Relaxed structures: Fm-3m Pt(111) on Fdd2 Y3Ge5(010)

17 cells of Pt(111) on 3 of Y3Ge5(010), with [2-31] along [101]; the film is strained by +2.9% and +0.6% in the plane and −2.1% along its normal. The learned potential PET-MAD placed the film on the substrate, for up to three pairs of terminations. DFT then relaxed up to 6 Å on each side of the interface, with the rest of the substrate held and the rest of the film rigid, and the same atoms of each slab alone.

The interface (Ge45Pt102Y27), relaxed in r2SCAN+rVV10:
174
Lattice="-2.8722 6.8453 0 -14.361 -6.8453 0 0 0 38.4" pbc="T T F"
Ge -14.166 -1.095 6.9
Ge -8.422 -1.095 6.9
Ge -2.678 -1.095 6.9
Ge -14.448 1.303 7.029
Ge -8.703 1.303 7.029
Ge -2.959 1.303 7.029
Y -14.333 -6.748 7.196
Y -11.461 0.097 7.196
Y -5.716 0.097 7.196
Ge -15.862 -2.256 8.314
Ge -10.118 -2.256 8.314
Ge -7.246 4.589 8.314
Y -12.873 -3.304 8.488
Y -7.128 -3.304 8.488
Y -4.256 3.541 8.488
Ge -9.812 -4.658 8.745
Ge -6.94 2.187 8.745
Ge -1.196 2.187 8.745
Ge -11.447 -0.803 9.967
Ge -5.703 -0.803 9.967
Y -14.338 0.012 9.956
Y -8.594 0.012 9.956
Y -2.849 0.012 9.956
Ge -2.83 6.042 9.967
Ge -13.293 -4.738 11.008
Ge -10.421 2.108 11.008
Ge -4.677 2.108 11.008
Y -10.132 -3.335 11.38
Ge -12.93 -2.258 11.427
Ge -7.186 -2.258 11.427
Y -7.26 3.511 11.38
Y -1.516 3.511 11.38
Ge -4.314 4.587 11.427
Ge -14.366 1.181 12.739
Ge -8.622 1.181 12.739
Ge -2.877 1.181 12.739
Y -11.568 0.102 12.818
Y -5.824 0.102 12.818
Y -0.079 0.102 12.818
Ge -14.707 -1.297 13.134
Ge -8.963 -1.297 13.134
Ge -3.219 -1.297 13.134
Y -7.221 -3.436 14.146
Y -12.977 -3.452 14.161
Y -4.349 3.429 14.177
Ge -10.134 -4.249 14.329
Ge -7.253 2.628 14.319
Ge -1.534 2.612 14.389
Ge -11.203 -1.326 15.37
Ge -5.436 -1.321 15.375
Ge -2.518 5.47 15.377
Ge -14.303 -5.629 15.715
Y -14.26 0.093 15.742
Y -8.556 0.121 15.735
Ge -11.387 1.237 15.665
Ge -5.672 1.271 15.689
Y -2.815 0.091 15.758
Ge -7.127 -2.491 16.846
Ge -12.891 -2.566 16.88
Ge -4.213 4.465 17.009
Y -9.835 -3.366 17.293
Y -7.007 3.481 17.409
Y -15.653 -3.506 17.646
Y -11.439 -0.113 18.206
Y -5.842 -0.133 18.19
Ge -3.879 2.143 18.216
Y -17.113 -0.028 18.287
Ge -9.096 1.784 18.286
Ge -14.245 -0.999 18.482
Ge -2.949 -0.985 18.54
Ge -11.435 -5.216 18.561
Ge -8.665 -1.005 18.598
Pt -12.562 -3.163 19.229
Pt -7.185 -2.975 19.305
Pt -12.375 2.166 20.049
Pt -14.669 -4.931 20.239
Pt -10.194 -2.05 20.194
Pt -7.657 2.558 20.197
Pt -5.1 1.434 20.343
Pt -2.823 2.966 20.313
Pt -5.383 4.155 20.284
Pt -15.008 -2.292 20.387
Pt -4.956 -1.525 20.38
Pt -9.997 0.933 20.415
Pt -12.756 -0.612 20.503
Pt -7.449 -0.195 20.507
Pt -2.542 0.25 20.5
Pt -15.265 0.551 20.485
Pt -3.114 5.677 20.646
Pt -10.759 -3.314 22.48
Pt -8.409 -1.776 22.488
Pt -11.084 2.343 22.487
Pt -8.786 3.874 22.518
Pt -13.063 -4.853 22.616
Pt -13.247 -2.138 22.637
Pt -10.898 -0.518 22.569
Pt -13.389 0.811 22.642
Pt -6.222 2.681 22.594
Pt -15.621 -3.682 22.658
Pt -3.421 -1.338 22.669
Pt -15.734 -0.864 22.741
Pt -5.927 -0.149 22.661
Pt -1.006 0.36 22.73
Pt -8.503 1.094 22.677
Pt -3.596 1.46 22.696
Pt -3.875 4.188 22.72
Pt -11.411 -4.751 24.845
Pt -9.079 -3.194 24.784
Pt -11.587 -1.967 24.83
Pt -6.752 -1.606 24.807
Pt -9.251 -0.397 24.837
Pt -11.74 0.855 24.835
Pt -9.44 2.453 24.831
Pt -7.094 4.033 24.83
Pt -13.77 -6.369 24.9
Pt -13.963 -3.558 24.863
Pt -14.102 -0.731 24.874
Pt -4.345 -0.002 24.887
Pt -6.89 1.214 24.859
Pt -1.973 1.671 24.874
Pt -4.559 2.815 24.884
Pt -2.166 4.483 24.878
Pt -4.684 5.672 24.875
Pt -14.704 -5.057 27.049
Pt -9.804 -4.655 27.049
Pt -12.338 -3.447 27.049
Pt -7.439 -3.044 27.049
Pt -14.873 -2.239 27.049
Pt -9.973 -1.836 27.049
Pt -5.074 -1.434 27.049
Pt -12.508 -0.628 27.049
Pt -7.608 -0.225 27.049
Pt -2.708 0.177 27.049
Pt -15.042 0.58 27.049
Pt -10.142 0.982 27.049
Pt -5.242 1.385 27.049
Pt -7.777 2.593 27.049
Pt -2.877 2.996 27.049
Pt -5.412 4.204 27.049
Pt -3.046 5.815 27.049
Pt -13.073 -4.911 29.247
Pt -15.607 -3.703 29.247
Pt -10.708 -3.3 29.247
Pt -13.242 -2.092 29.247
Pt -8.342 -1.689 29.247
Pt -3.443 -1.287 29.247
Pt -15.776 -0.884 29.247
Pt -10.877 -0.481 29.247
Pt -5.977 -0.079 29.247
Pt -1.077 0.324 29.247
Pt -13.411 0.727 29.247
Pt -8.511 1.129 29.247
Pt -3.612 1.532 29.247
Pt -11.046 2.337 29.247
Pt -6.146 2.74 29.247
Pt -8.68 3.948 29.247
Pt -3.781 4.351 29.247
Pt -13.808 -6.374 31.486
Pt -11.443 -4.764 31.486
Pt -13.977 -3.556 31.486
Pt -9.078 -3.153 31.486
Pt -11.612 -1.945 31.486
Pt -6.712 -1.542 31.486
Pt -14.146 -0.737 31.486
Pt -9.246 -0.334 31.486
Pt -4.347 0.069 31.486
Pt -11.781 0.874 31.486
Pt -6.881 1.276 31.486
Pt -1.982 1.679 31.486
Pt -9.415 2.484 31.486
Pt -4.516 2.887 31.486
Pt -7.05 4.095 31.486
Pt -2.15 4.498 31.486
Pt -4.685 5.706 31.486

The strained slab of Fm-3m Pt(111) alone (Pt102), relaxed in r2SCAN+rVV10:
102
Lattice="-2.8722 6.8453 0 -14.361 -6.8453 0 0 0 25.6" pbc="T T F"
Pt -14.697 -5.112 7.3
Pt -12.332 -3.503 7.3
Pt -7.432 -3.099 7.3
Pt -14.866 -2.294 7.3
Pt -9.967 -1.893 7.3
Pt -5.068 -1.49 7.3
Pt -12.5 -0.683 7.3
Pt -7.601 -0.28 7.301
Pt -2.701 0.122 7.3
Pt -15.036 0.523 7.301
Pt -10.137 0.926 7.3
Pt -5.236 1.33 7.301
Pt -12.67 2.135 7.301
Pt -7.771 2.537 7.301
Pt -2.871 2.939 7.3
Pt -5.403 4.15 7.3
Pt -3.039 5.759 7.3
Pt -13.081 -4.96 9.532
Pt -15.616 -3.752 9.532
Pt -10.716 -3.349 9.532
Pt -13.251 -2.141 9.532
Pt -8.351 -1.738 9.532
Pt -3.451 -1.335 9.532
Pt -15.785 -0.933 9.532
Pt -10.885 -0.53 9.532
Pt -5.986 -0.127 9.532
Pt -1.085 0.275 9.532
Pt -13.419 0.678 9.532
Pt -8.52 1.081 9.532
Pt -3.62 1.483 9.532
Pt -11.054 2.289 9.532
Pt -6.154 2.692 9.531
Pt -8.689 3.9 9.532
Pt -3.789 4.302 9.532
Pt -13.822 -6.42 11.716
Pt -11.456 -4.809 11.716
Pt -13.991 -3.601 11.716
Pt -9.091 -3.198 11.716
Pt -11.625 -1.99 11.716
Pt -6.726 -1.587 11.716
Pt -14.159 -0.782 11.716
Pt -9.26 -0.379 11.716
Pt -4.361 0.023 11.716
Pt -11.794 0.829 11.716
Pt -6.895 1.231 11.716
Pt -1.995 1.633 11.716
Pt -9.429 2.439 11.715
Pt -4.529 2.841 11.716
Pt -7.064 4.05 11.715
Pt -2.164 4.452 11.716
Pt -4.698 5.66 11.716
Pt -14.719 -5.063 13.901
Pt -9.82 -4.661 13.901
Pt -12.354 -3.453 13.901
Pt -7.454 -3.05 13.901
Pt -14.888 -2.245 13.901
Pt -9.989 -1.842 13.901
Pt -5.089 -1.44 13.901
Pt -12.523 -0.634 13.901
Pt -7.623 -0.231 13.901
Pt -2.724 0.171 13.901
Pt -15.057 0.574 13.901
Pt -10.158 0.977 13.901
Pt -5.258 1.379 13.901
Pt -7.792 2.587 13.901
Pt -2.893 2.99 13.901
Pt -5.427 4.198 13.901
Pt -3.062 5.809 13.901
Pt -13.088 -4.917 16.099
Pt -15.623 -3.709 16.099
Pt -10.723 -3.306 16.099
Pt -13.257 -2.098 16.099
Pt -8.358 -1.695 16.099
Pt -3.458 -1.293 16.099
Pt -15.792 -0.89 16.099
Pt -10.892 -0.487 16.099
Pt -5.992 -0.085 16.099
Pt -1.093 0.318 16.099
Pt -13.426 0.721 16.099
Pt -8.527 1.123 16.099
Pt -3.627 1.526 16.099
Pt -11.061 2.331 16.099
Pt -6.161 2.734 16.099
Pt -8.696 3.942 16.099
Pt -3.796 4.345 16.099
Pt -13.824 -6.38 18.337
Pt -11.458 -4.769 18.337
Pt -13.993 -3.562 18.337
Pt -9.093 -3.159 18.337
Pt -11.627 -1.951 18.337
Pt -6.728 -1.548 18.337
Pt -14.162 -0.743 18.337
Pt -9.262 -0.34 18.337
Pt -4.362 0.062 18.337
Pt -11.796 0.868 18.337
Pt -6.897 1.27 18.337
Pt -1.997 1.673 18.337
Pt -9.431 2.478 18.337
Pt -4.531 2.881 18.337
Pt -7.066 4.089 18.337
Pt -2.166 4.492 18.337
Pt -4.7 5.7 18.337

The interface (Ge45Pt102Y27), relaxed in r2SCAN+rVV10:
174
Lattice="-2.8722 6.8453 0 -14.361 -6.8453 0 0 0 38.4" pbc="T T F"
Ge -12.893 -4.263 6.815
Ge -10.02 2.582 6.815
Ge -4.276 2.582 6.815
Y -10.005 -3.575 7.059
Y -7.132 3.27 7.059
Y -1.388 3.27 7.059
Ge -14.127 -1.282 7.87
Ge -8.382 -1.282 7.87
Ge -5.51 5.563 7.87
Y -14.303 -6.744 8.312
Y -11.431 0.102 8.312
Y -5.686 0.102 8.312
Ge -14.399 1.153 8.307
Ge -8.655 1.153 8.307
Ge -2.911 1.153 8.307
Y -12.85 -3.307 9.743
Y -7.105 -3.307 9.743
Ge -15.769 -2.241 9.672
Ge -10.024 -2.241 9.672
Y -4.233 3.538 9.743
Ge -7.152 4.604 9.672
Ge -12.615 2.115 10.063
Ge -6.87 2.115 10.063
Ge -1.126 2.115 10.063
Ge -11.504 -0.773 11.142
Ge -5.759 -0.773 11.142
Ge -2.887 6.072 11.142
Y -14.388 -0.003 11.175
Y -8.643 -0.003 11.175
Y -2.899 -0.003 11.175
Ge -13.271 -4.72 12.277
Ge -10.399 2.126 12.277
Ge -4.655 2.126 12.277
Y -10.132 -3.321 12.593
Y -7.26 3.524 12.593
Y -1.515 3.524 12.593
Ge -12.93 -2.242 12.672
Ge -7.186 -2.242 12.672
Ge -4.314 4.604 12.672
Y -11.603 0.114 13.987
Y -5.846 0.093 14.002
Ge -14.42 1.135 14.014
Ge -8.658 1.19 13.969
Ge -2.909 1.179 14.016
Y -0.102 0.089 14.065
Ge -8.969 -1.294 14.417
Ge -3.222 -1.303 14.432
Ge -14.772 -1.362 14.511
Ge -10.017 -4.26 15.41
Ge -7.124 2.595 15.442
Y -7.13 -3.384 15.524
Ge -1.39 2.544 15.518
Y -12.868 -3.407 15.553
Y -4.252 3.452 15.587
Ge -11.091 -1.255 16.41
Ge -5.232 -1.349 16.403
Ge -2.467 5.564 16.588
Y -8.659 0.28 16.945
Ge -5.827 1.035 16.93
Ge -11.544 1.153 16.984
Ge -14.328 -5.717 17.138
Y -14.257 0.113 17.073
Y -2.713 0.056 17.074
Y -9.841 -3.162 18.148
Y -15.673 -3.35 18.346
Y -7.175 3.483 18.261
Ge -7.191 -1.559 18.541
Ge -12.401 -4.553 18.609
Ge -12.581 -1.767 18.574
Ge -4.219 1.948 18.635
Ge -9.934 2.468 18.582
Ge -4.4 4.671 18.565
Pt -8.325 -0.032 20.256
Pt -12.919 -6.08 20.444
Pt -10.774 -1.661 20.392
Pt -5.711 -1.293 20.414
Pt -13.277 -0.325 20.425
Pt -3.414 0.354 20.354
Pt -10.876 1.088 20.391
Pt -5.955 1.585 20.397
Pt -3.755 6.109 20.446
Pt -10.589 -4.463 20.507
Pt -13.274 -3.254 20.465
Pt -8.226 -2.884 20.453
Pt -3.47 3.328 20.515
Pt -15.591 -1.877 20.605
Pt -1.082 1.919 20.589
Pt -8.495 2.739 20.588
Pt -6.061 4.453 20.554
Pt -11.431 -3.096 22.749
Pt -9.097 -1.512 22.663
Pt -4.224 -1.07 22.723
Pt -11.614 -0.263 22.716
Pt -6.743 0.124 22.663
Pt -9.256 1.249 22.732
Pt -4.36 1.746 22.72
Pt -11.764 2.521 22.73
Pt -13.794 -4.677 22.788
Pt -6.539 -2.703 22.765
Pt -13.947 -1.873 22.78
Pt -16.572 -0.596 22.793
Pt -1.902 0.494 22.778
Pt -14.147 0.907 22.78
Pt -6.867 2.932 22.762
Pt -1.972 3.362 22.806
Pt -4.495 4.564 22.824
Pt -7.449 -1.344 24.936
Pt -9.978 -0.165 24.948
Pt -5.109 0.265 24.942
Pt -7.622 1.462 24.946
Pt -14.573 -6.154 24.987
Pt -12.162 -4.56 24.975
Pt -14.698 -3.345 24.988
Pt -9.779 -2.961 24.956
Pt -12.324 -1.745 24.96
Pt -2.575 -0.945 24.988
Pt -14.889 -0.534 24.982
Pt -12.5 1.069 24.973
Pt -2.74 1.883 24.969
Pt -10.133 2.665 24.962
Pt -5.252 3.072 24.98
Pt -7.779 4.294 24.973
Pt -2.874 4.71 24.991
Pt -12.905 -6.03 27.16
Pt -10.54 -4.419 27.16
Pt -13.074 -3.211 27.16
Pt -8.175 -2.808 27.16
Pt -15.608 -2.003 27.16
Pt -10.709 -1.6 27.16
Pt -5.809 -1.198 27.16
Pt -13.243 -0.392 27.16
Pt -8.344 0.01 27.16
Pt -3.444 0.413 27.16
Pt -10.878 1.218 27.16
Pt -5.978 1.621 27.16
Pt -1.079 2.024 27.16
Pt -8.512 2.829 27.16
Pt -3.613 3.232 27.16
Pt -6.147 4.44 27.16
Pt -3.782 6.05 27.16
Pt -13.809 -4.675 29.358
Pt -11.443 -3.064 29.358
Pt -6.544 -2.662 29.358
Pt -13.978 -1.856 29.358
Pt -9.078 -1.454 29.358
Pt -4.178 -1.051 29.358
Pt -16.512 -0.648 29.358
Pt -11.612 -0.246 29.358
Pt -6.713 0.157 29.358
Pt -1.813 0.56 29.358
Pt -14.147 0.962 29.358
Pt -9.247 1.365 29.358
Pt -4.347 1.768 29.358
Pt -11.781 2.573 29.358
Pt -6.882 2.976 29.358
Pt -1.982 3.378 29.358
Pt -4.516 4.586 29.358
Pt -14.544 -6.138 31.597
Pt -12.178 -4.528 31.597
Pt -14.713 -3.32 31.597
Pt -9.813 -2.917 31.597
Pt -12.348 -1.709 31.597
Pt -7.448 -1.306 31.597
Pt -2.548 -0.904 31.597
Pt -14.882 -0.501 31.597
Pt -9.982 -0.098 31.597
Pt -5.083 0.304 31.597
Pt -12.516 1.11 31.597
Pt -7.617 1.512 31.597
Pt -2.717 1.915 31.597
Pt -10.151 2.72 31.597
Pt -5.251 3.123 31.597
Pt -7.786 4.331 31.597
Pt -2.886 4.734 31.597
